Relaxed structures from a DFT study of interstitial Mo at the Frank partial of interstitial type in Si (Fd-3m)

They can include metastable forms and reference structures, such as a clean host or a free molecule. Learned potentials proposed many of the starting structures, and made any amorphous part.

The defect in the dipole's cell (MoSi624, charge +1), relaxed in r2SCAN:
625
Lattice="20.0514 -20.3168 -0.0005 20.2121 20.3168 -0.0013 0 0 15.3992" pbc="T T T"
Si 25.365 -12.427 0.021
Si 18.665 -9.753 0.025
Si 14.152 -9.11 0.018
Si 20.912 -9.024 0.039
Si 28.24 2.879 0.027
Si 30.054 4.479 0.023
Si 25.603 6.825 0.048
Si 30.027 6.793 -0.001
Si 18.816 9.019 0.033
Si 25.6 9.214 0.012
Si 21.064 9.77 0.014
Si 14.329 12.398 0.016
Si 25.377 -10.089 0.053
Si 27.665 -9.581 0.092
Si 27.66 -7.208 0.102
Si 14.155 -6.73 0.051
Si 20.926 -6.677 0.072
Si 29.945 -6.716 0.127
Si 23.204 -6.021 0.082
Si 16.392 -5.879 0.069
Si 23.238 -3.652 0.109
Si 16.402 -3.505 0.114
Si 25.534 -3.015 0.121
Si 11.807 -2.8 0.123
Si 18.683 -2.734 0.115
Si 21.099 2.749 0.107
Si 23.394 3.521 0.089
Si 16.484 3.598 0.129
Si 23.381 5.912 0.055
Si 16.524 5.974 0.091
Si 9.794 6.531 0.126
Si 18.804 6.665 0.069
Si 12.065 7.103 0.11
Si 12.059 9.479 0.089
Si 14.334 10.048 0.052
Si 29.983 -4.372 0.176
Si 25.396 -0.611 0.197
Si 18.738 -0.364 0.175
Si 21.018 0.375 0.164
Si 14.194 2.882 0.159
Si 9.771 4.138 0.175
Si 27.628 -0.02 0.336
Si 14.189 0.468 0.273
Si 11.921 -0.295 0.428
Si 31.446 1.564 1.409
Si 8.267 -1.332 1.474
Si 5.976 -1.132 1.601
Si 33.54 -1.09 1.605
Si 35.683 -1.913 1.731
Si 5.929 1.128 1.663
Si 33.687 1.179 1.661
Si 22.027 18.35 1.739
Si 19.723 -19.149 1.778
Si 6.371 -4.742 1.85
Si 8.495 -3.62 1.849
Si 3.814 1.947 1.752
Si 37.797 1.99 1.773
Si 22.109 16.01 1.84
Si 19.871 19.156 1.758
Si 24.119 -16.073 1.88
Si 17.583 -15.984 1.867
Si 19.774 -15.202 1.875
Si 26.451 -13.276 1.945
Si 13.132 -13.119 1.895
Si 19.771 -12.872 1.912
Si 15.309 -12.181 1.909
Si 22.005 -12.156 1.926
Si 15.303 -9.831 1.939
Si 10.823 -9.519 1.912
Si 10.863 -7.149 1.902
Si 33.298 -4.701 1.872
Si 35.593 -4.229 1.87
Si 26.886 3.573 1.933
Si 31.266 3.826 1.89
Si 6.368 4.718 1.905
Si 33.376 4.884 1.878
Si 26.779 6.041 1.947
Si 28.846 7.314 1.93
Si 22.216 9.03 1.942
Si 28.889 9.677 1.923
Si 24.437 9.906 1.931
Si 17.702 12.156 1.914
Si 24.431 12.263 1.895
Si 19.936 12.883 1.898
Si 13.247 13.272 1.933
Si 26.608 13.253 1.877
Si 19.915 15.216 1.857
Si 28.756 -10.484 2.021
Si 22.023 -9.822 1.961
Si 24.299 -9.211 1.979
Si 17.53 -8.998 1.954
Si 31.024 -7.587 2.037
Si 24.319 -6.851 2.007
Si 17.539 -6.641 1.989
Si 26.603 -6.254 2.023
Si 12.991 -6.004 1.98
Si 19.801 -5.881 2.001
Si 12.978 -3.576 2.039
Si 19.834 -3.519 2.034
Si 22.126 -2.803 2.041
Si 15.244 -2.729 2.046
Si 24.584 2.738 1.999
Si 19.933 3.526 2.029
Si 19.953 5.891 1.996
Si 13.135 6.177 2.037
Si 22.218 6.663 1.976
Si 15.413 6.816 2.013
Si 8.709 7.458 2.037
Si 15.426 9.182 1.977
Si 17.699 9.816 1.955
Si 10.982 10.368 2.028
Si 26.65 -3.851 2.055
Si 28.943 -3.272 2.08
Si 22.159 -0.423 2.091
Si 24.433 0.335 2.141
Si 17.594 0.422 2.107
Si 17.636 2.797 2.054
Si 10.809 3.137 2.134
Si 13.095 3.776 2.076
Si 28.957 -0.839 2.246
Si 15.324 -0.339 2.169
Si 10.873 0.706 2.43
Si 8.807 -0.069 3.337
Si 30.891 0.224 3.256
Si 4.986 -1.913 3.55
Si 32.474 -1.533 3.612
Si 7.129 1.589 3.584
Si 34.638 1.969 3.61
Si 20.729 -18.347 3.711
Si 2.822 -1.16 3.658
Si 36.737 -1.136 3.659
Si 2.814 1.152 3.683
Si 36.78 1.18 3.686
Si 18.837 18.359 3.682
Si 20.838 -16.006 3.795
Si 23.056 -15.276 3.81
Si 16.494 -15.208 3.795
Si 23.09 -12.963 3.847
Si 16.456 -12.885 3.828
Si 18.667 -12.091 3.839
Si 11.973 -10.186 3.834
Si 7.568 -7.653 3.815
Si 9.71 -6.505 3.816
Si 5.162 -4.198 3.764
Si 9.723 -4.121 3.799
Si 32.241 -3.848 3.807
Si 7.451 3.867 3.826
Si 30.006 4.244 3.818
Si 34.54 4.267 3.788
Si 30.009 6.63 3.825
Si 32.149 7.772 3.817
Si 27.74 10.307 3.842
Si 21.051 12.111 3.828
Si 23.259 12.93 3.815
Si 16.611 12.96 3.837
Si 16.621 15.28 3.793
Si 23.208 15.252 3.774
Si 18.836 16.014 3.777
Si 25.371 -12.417 3.87
Si 25.386 -10.076 3.901
Si 18.669 -9.751 3.874
Si 27.673 -9.562 3.939
Si 14.137 -9.136 3.866
Si 20.917 -9.014 3.888
Si 27.669 -7.182 3.947
Si 14.148 -6.748 3.9
Si 20.939 -6.664 3.921
Si 23.22 -5.988 3.932
Si 16.386 -5.888 3.917
Si 27.97 2.835 3.926
Si 23.395 3.516 3.927
Si 23.377 5.903 3.901
Si 16.527 5.973 3.941
Si 18.808 6.664 3.92
Si 25.611 6.78 3.874
Si 18.817 9.018 3.884
Si 25.603 9.185 3.851
Si 12.065 9.463 3.941
Si 21.065 9.767 3.866
Si 14.336 10.048 3.898
Si 14.335 12.399 3.857
Si 29.939 -6.626 3.953
Si 29.949 -4.236 3.987
Si 23.267 -3.611 3.962
Si 16.399 -3.511 3.962
Si 25.558 -2.918 3.974
Si 11.806 -2.801 3.974
Si 18.68 -2.738 3.963
Si 18.736 -0.366 4.02
Si 21.015 0.373 4.007
Si 21.099 2.747 3.951
Si 14.198 2.881 4.01
Si 16.489 3.597 3.98
Si 9.77 4.136 4.025
Si 9.794 6.528 3.976
Si 12.067 7.093 3.961
Si 25.603 -0.493 4.059
Si 27.892 0.28 4.112
Si 14.191 0.466 4.122
Si 11.923 -0.296 4.277
Si 8.26 -1.331 5.324
Si 31.344 1.41 5.333
Si 5.968 -1.132 5.455
Si 5.926 1.128 5.519
Si 33.632 1.18 5.504
Si 19.703 -19.149 5.633
Si 35.775 -1.933 5.611
Si 33.667 -1.086 5.56
Si 3.81 1.946 5.612
Si 37.771 1.982 5.629
Si 22.014 18.354 5.593
Si 19.853 19.156 5.616
Si 24.12 -16.075 5.732
Si 17.573 -15.99 5.711
Si 19.767 -15.206 5.722
Si 13.106 -13.165 5.736
Si 10.863 -7.161 5.747
Si 6.366 -4.738 5.702
Si 33.319 -4.727 5.734
Si 35.61 -4.242 5.719
Si 8.492 -3.618 5.699
Si 31.218 3.709 5.719
Si 33.335 4.827 5.714
Si 24.431 12.253 5.741
Si 19.935 12.885 5.748
Si 26.602 13.258 5.728
Si 19.914 15.219 5.709
Si 22.107 16.014 5.692
Si 26.452 -13.276 5.793
Si 19.768 -12.875 5.758
Si 15.289 -12.206 5.753
Si 22.002 -12.156 5.774
Si 15.293 -9.851 5.785
Si 22.023 -9.822 5.808
Si 10.821 -9.536 5.754
Si 24.299 -9.208 5.826
Si 17.521 -9.009 5.8
Si 31.021 -7.571 5.848
Si 17.534 -6.649 5.836
Si 12.99 -6.011 5.826
Si 19.797 -5.885 5.847
Si 6.368 4.719 5.754
Si 19.957 5.889 5.848
Si 26.762 6.048 5.812
Si 22.224 6.657 5.829
Si 28.858 7.26 5.755
Si 22.217 9.025 5.794
Si 15.427 9.183 5.826
Si 28.897 9.639 5.754
Si 17.7 9.816 5.806
Si 24.442 9.889 5.775
Si 17.703 12.155 5.767
Si 13.255 13.254 5.783
Si 28.756 -10.483 5.865
Si 24.318 -6.846 5.852
Si 26.6 -6.243 5.868
Si 26.637 -3.836 5.889
Si 12.978 -3.581 5.887
Si 19.83 -3.522 5.881
Si 28.915 -3.205 5.918
Si 22.119 -2.801 5.886
Si 15.244 -2.732 5.895
Si 22.16 -0.422 5.925
Si 24.432 0.333 5.949
Si 24.527 2.736 5.875
Si 17.644 2.796 5.906
Si 19.945 3.523 5.884
Si 26.788 3.594 5.859
Si 13.097 3.773 5.926
Si 13.138 6.172 5.888
Si 15.414 6.816 5.862
Si 8.71 7.458 5.884
Si 10.979 10.378 5.856
Si 15.326 -0.34 6.018
Si 17.597 0.421 5.956
Si 10.81 3.137 5.983
Si 28.842 -0.749 6.149
Si 10.878 0.706 6.277
Si 8.814 -0.07 7.182
Si 30.815 0.121 7.184
Si 4.974 -1.909 7.403
Si 7.141 1.59 7.43
Si 32.462 -1.561 7.486
Si 2.806 -1.159 7.516
Si 2.794 1.153 7.539
Si 36.733 1.18 7.54
Si 34.575 1.957 7.479
Si 20.702 -18.352 7.571
Si 20.829 -16.011 7.643
Si 16.484 -15.217 7.637
Si 5.158 -4.194 7.616
Si 9.725 -4.123 7.643
Si 36.747 -1.137 7.559
Si 34.526 4.259 7.629
Si 23.205 15.252 7.624
Si 18.836 16.015 7.632
Si 18.843 18.361 7.561
Si 23.05 -15.28 7.658
Si 23.083 -12.968 7.695
Si 16.449 -12.894 7.671
Si 25.365 -12.424 7.717
Si 18.66 -12.098 7.684
Si 11.972 -10.192 7.678
Si 25.379 -10.085 7.747
Si 18.662 -9.758 7.72
Si 14.135 -9.14 7.711
Si 20.91 -9.022 7.735
Si 7.572 -7.662 7.652
Si 14.148 -6.751 7.746
Si 9.711 -6.507 7.658
Si 32.241 -3.874 7.656
Si 7.454 3.869 7.675
Si 29.994 4.211 7.661
Si 30.014 6.607 7.665
Si 25.613 6.786 7.745
Si 32.147 7.763 7.659
Si 18.816 9.02 7.735
Si 25.605 9.187 7.705
Si 21.064 9.769 7.715
Si 14.337 10.044 7.749
Si 27.748 10.294 7.673
Si 21.048 12.114 7.679
Si 14.337 12.394 7.714
Si 23.258 12.929 7.661
Si 16.612 12.958 7.691
Si 16.623 15.277 7.652
Si 27.667 -9.573 7.783
Si 27.659 -7.198 7.784
Si 20.93 -6.673 7.767
Si 29.936 -6.663 7.767
Si 23.207 -6.002 7.779
Si 16.385 -5.89 7.765
Si 29.949 -4.29 7.767
Si 23.247 -3.626 7.807
Si 16.399 -3.513 7.811
Si 25.53 -2.939 7.818
Si 11.807 -2.801 7.821
Si 18.68 -2.739 7.812
Si 21.102 2.745 7.82
Si 27.949 2.803 7.802
Si 23.398 3.517 7.816
Si 16.49 3.599 7.828
Si 23.38 5.904 7.763
Si 16.526 5.975 7.791
Si 9.795 6.53 7.823
Si 18.807 6.665 7.77
Si 12.067 7.097 7.805
Si 12.063 9.47 7.778
Si 25.505 -0.513 7.901
Si 18.74 -0.367 7.869
Si 21.022 0.37 7.853
Si 14.198 2.881 7.859
Si 9.772 4.138 7.874
Si 27.747 0.23 7.982
Si 14.192 0.467 7.972
Si 11.925 -0.296 8.125
Si 8.268 -1.333 9.168
Si 31.268 1.399 9.213
Si 5.978 -1.131 9.298
Si 5.937 1.129 9.362
Si 33.558 1.18 9.386
Si 3.823 1.947 9.45
Si 19.663 -19.148 9.493
Si 6.37 -4.742 9.545
Si 8.495 -3.62 9.545
Si 35.717 -1.924 9.491
Si 33.593 -1.087 9.465
Si 37.715 1.976 9.496
Si 22.103 16.013 9.544
Si 22.006 18.354 9.457
Si 19.843 19.156 9.495
Si 24.119 -16.073 9.579
Si 17.559 -15.996 9.559
Si 19.756 -15.214 9.569
Si 26.45 -13.277 9.642
Si 13.111 -13.154 9.58
Si 19.757 -12.884 9.606
Si 15.293 -12.204 9.597
Si 21.991 -12.169 9.622
Si 15.294 -9.848 9.632
Si 10.826 -9.527 9.598
Si 17.521 -9.009 9.648
Si 10.864 -7.155 9.591
Si 33.312 -4.731 9.592
Si 35.6 -4.239 9.572
Si 31.221 3.722 9.571
Si 6.368 4.718 9.603
Si 33.338 4.835 9.553
Si 28.877 7.276 9.597
Si 22.217 9.029 9.643
Si 28.899 9.649 9.593
Si 24.44 9.898 9.623
Si 17.698 12.159 9.624
Si 24.432 12.258 9.587
Si 19.933 12.887 9.602
Si 13.251 13.25 9.638
Si 26.607 13.253 9.569
Si 19.909 15.221 9.566
Si 28.753 -10.486 9.713
Si 22.008 -9.838 9.656
Si 24.283 -9.234 9.673
Si 31.019 -7.587 9.681
Si 24.293 -6.88 9.698
Si 17.533 -6.649 9.685
Si 26.572 -6.296 9.712
Si 12.992 -6.007 9.673
Si 19.794 -5.889 9.696
Si 26.599 -3.908 9.718
Si 12.979 -3.578 9.735
Si 19.827 -3.525 9.732
Si 28.892 -3.379 9.687
Si 22.116 -2.81 9.739
Si 15.245 -2.73 9.743
Si 19.935 3.525 9.737
Si 19.954 5.89 9.698
Si 26.783 6.05 9.678
Si 13.135 6.179 9.736
Si 22.219 6.663 9.681
Si 15.413 6.818 9.714
Si 8.708 7.457 9.732
Si 15.424 9.186 9.681
Si 17.698 9.819 9.659
Si 10.979 10.368 9.699
Si 28.737 -1.016 9.835
Si 22.143 -0.428 9.787
Si 24.409 0.324 9.812
Si 17.597 0.421 9.804
Si 24.572 2.731 9.76
Si 17.638 2.797 9.757
Si 10.81 3.138 9.832
Si 26.864 3.592 9.76
Si 13.096 3.778 9.774
Si 15.326 -0.339 9.867
Si 10.878 0.706 10.127
Si 30.54 0.009 10.919
Si 8.814 -0.072 11.031
Si 4.995 -1.915 11.247
Si 7.14 1.59 11.281
Si 20.729 -18.349 11.395
Si 32.329 -1.524 11.383
Si 2.833 -1.16 11.358
Si 36.68 -1.134 11.443
Si 2.816 1.152 11.373
Si 36.66 1.185 11.413
Si 34.482 1.97 11.37
Si 18.795 18.368 11.428
Si 20.829 -16.009 11.489
Si 23.049 -15.281 11.507
Si 16.481 -15.217 11.486
Si 23.081 -12.97 11.544
Si 16.443 -12.892 11.523
Si 18.655 -12.103 11.534
Si 11.997 -10.133 11.527
Si 7.574 -7.657 11.498
Si 9.714 -6.507 11.506
Si 5.165 -4.202 11.462
Si 9.727 -4.122 11.492
Si 32.231 -3.862 11.51
Si 7.453 3.869 11.525
Si 34.516 4.274 11.481
Si 30.141 4.441 11.536
Si 30.089 6.766 11.52
Si 32.21 7.846 11.513
Si 25.604 9.199 11.549
Si 27.75 10.301 11.517
Si 21.051 12.113 11.527
Si 23.262 12.928 11.51
Si 16.602 12.968 11.547
Si 23.21 15.25 11.471
Si 16.606 15.289 11.512
Si 18.823 16.02 11.486
Si 25.363 -12.429 11.567
Si 25.373 -10.092 11.597
Si 18.655 -9.764 11.571
Si 27.662 -9.584 11.636
Si 14.157 -9.109 11.561
Si 20.901 -9.037 11.585
Si 27.652 -7.213 11.636
Si 14.157 -6.73 11.596
Si 20.914 -6.691 11.619
Si 29.937 -6.709 11.61
Si 23.19 -6.041 11.63
Si 16.393 -5.879 11.615
Si 29.957 -4.358 11.59
Si 23.38 5.91 11.61
Si 16.524 5.974 11.641
Si 18.805 6.665 11.62
Si 25.611 6.802 11.589
Si 18.816 9.019 11.585
Si 12.058 9.477 11.633
Si 21.064 9.769 11.565
Si 14.332 10.051 11.604
Si 14.326 12.404 11.576
Si 23.22 -3.677 11.659
Si 16.402 -3.505 11.661
Si 25.503 -3.025 11.664
Si 11.808 -2.8 11.671
Si 18.682 -2.735 11.663
Si 18.733 -0.364 11.722
Si 21.009 0.375 11.705
Si 21.098 2.748 11.666
Si 14.195 2.883 11.709
Si 28.177 3.153 11.747
Si 23.393 3.523 11.661
Si 16.485 3.598 11.678
Si 9.772 4.138 11.723
Si 9.794 6.531 11.674
Si 12.065 7.103 11.657
Si 25.405 -0.621 11.761
Si 14.193 0.468 11.821
Si 27.714 -0.551 11.882
Si 11.924 -0.295 11.975
Si 29.267 1.135 12.612
Si 8.271 -1.333 13.02
Si 5.982 -1.133 13.149
Si 5.934 1.127 13.211
Si 19.709 -19.148 13.311
Si 33.533 1.168 13.315
Si 3.82 1.947 13.299
Si 37.776 1.986 13.297
Si 22.03 18.35 13.291
Si 19.875 19.157 13.318
Si 24.119 -16.073 13.429
Si 17.565 -15.989 13.408
Si 19.761 -15.209 13.418
Si 10.865 -7.145 13.445
Si 6.373 -4.746 13.396
Si 35.574 -4.216 13.429
Si 8.497 -3.622 13.396
Si 35.584 -1.891 13.361
Si 33.402 -1.089 13.404
Si 33.442 4.947 13.438
Si 28.875 7.319 13.449
Si 28.897 9.679 13.448
Si 24.434 12.258 13.438
Si 19.935 12.885 13.448
Si 26.611 13.249 13.421
Si 19.912 15.218 13.409
Si 22.108 16.01 13.39
Si 26.45 -13.276 13.493
Si 13.152 -13.067 13.451
Si 19.76 -12.879 13.456
Si 15.328 -12.158 13.459
Si 21.994 -12.167 13.473
Si 15.311 -9.813 13.488
Si 22.01 -9.836 13.508
Si 10.83 -9.514 13.452
Si 24.287 -9.236 13.526
Si 17.535 -8.991 13.502
Si 17.54 -6.636 13.538
Si 12.994 -6.002 13.525
Si 19.8 -5.882 13.549
Si 33.282 -4.698 13.469
Si 31.302 4.025 13.509
Si 6.368 4.719 13.454
Si 19.953 5.891 13.547
Si 26.769 6.111 13.533
Si 22.219 6.666 13.529
Si 22.218 9.031 13.492
Si 15.424 9.183 13.529
Si 17.697 9.818 13.506
Si 24.442 9.9 13.474
Si 17.7 12.157 13.469
Si 13.237 13.275 13.499
Si 28.752 -10.486 13.567
Si 31.011 -7.574 13.558
Si 24.297 -6.882 13.553
Si 26.58 -6.303 13.573
Si 26.626 -3.913 13.58
Si 12.979 -3.574 13.587
Si 28.981 -3.588 13.612
Si 19.83 -3.519 13.584
Si 22.12 -2.809 13.587
Si 15.246 -2.728 13.595
Si 22.137 -0.423 13.635
Si 17.635 2.797 13.605
Si 24.596 2.755 13.579
Si 19.931 3.526 13.584
Si 26.87 3.695 13.625
Si 13.094 3.779 13.625
Si 13.133 6.18 13.587
Si 15.411 6.817 13.563
Si 8.708 7.457 13.584
Si 10.976 10.377 13.561
Si 28.92 -1.287 13.741
Si 15.325 -0.338 13.719
Si 24.401 0.342 13.654
Si 17.596 0.422 13.658
Si 10.809 3.139 13.683
Si 31.389 1.771 13.899
Si 10.876 0.707 13.978
Si 8.812 -0.071 14.883
Si 4.994 -1.915 15.096
Mo 29.798 0.462 15.148
Si 7.137 1.59 15.131
Si 20.723 -18.346 15.245
Si 31.965 -1.364 15.246
Si 2.831 -1.16 15.205
Si 36.743 -1.136 15.227
Si 2.81 1.153 15.223
Si 36.814 1.18 15.229
Si 34.68 1.974 15.168
Si 18.839 18.355 15.238
Si 20.83 -16.007 15.339
Si 16.508 -15.203 15.349
Si 5.166 -4.202 15.312
Si 9.726 -4.121 15.346
Si 23.211 15.249 15.32
Si 16.609 15.287 15.347
Si 18.83 16.011 15.329
Si 23.05 -15.279 15.357
Si 23.083 -12.968 15.396
Si 16.461 -12.879 15.381
Si 18.67 -12.091 15.39
Si 11.988 -10.136 15.386
Si 7.574 -7.656 15.357
Si 9.714 -6.505 15.362
Si 32.215 -3.747 15.372
Si 7.452 3.869 15.376
Si 34.56 4.273 15.353
Si 32.183 7.841 15.377
Si 27.751 10.304 15.382
Si 21.052 12.113 15.375
Si 23.263 12.927 15.36
Si 16.605 12.966 15.388
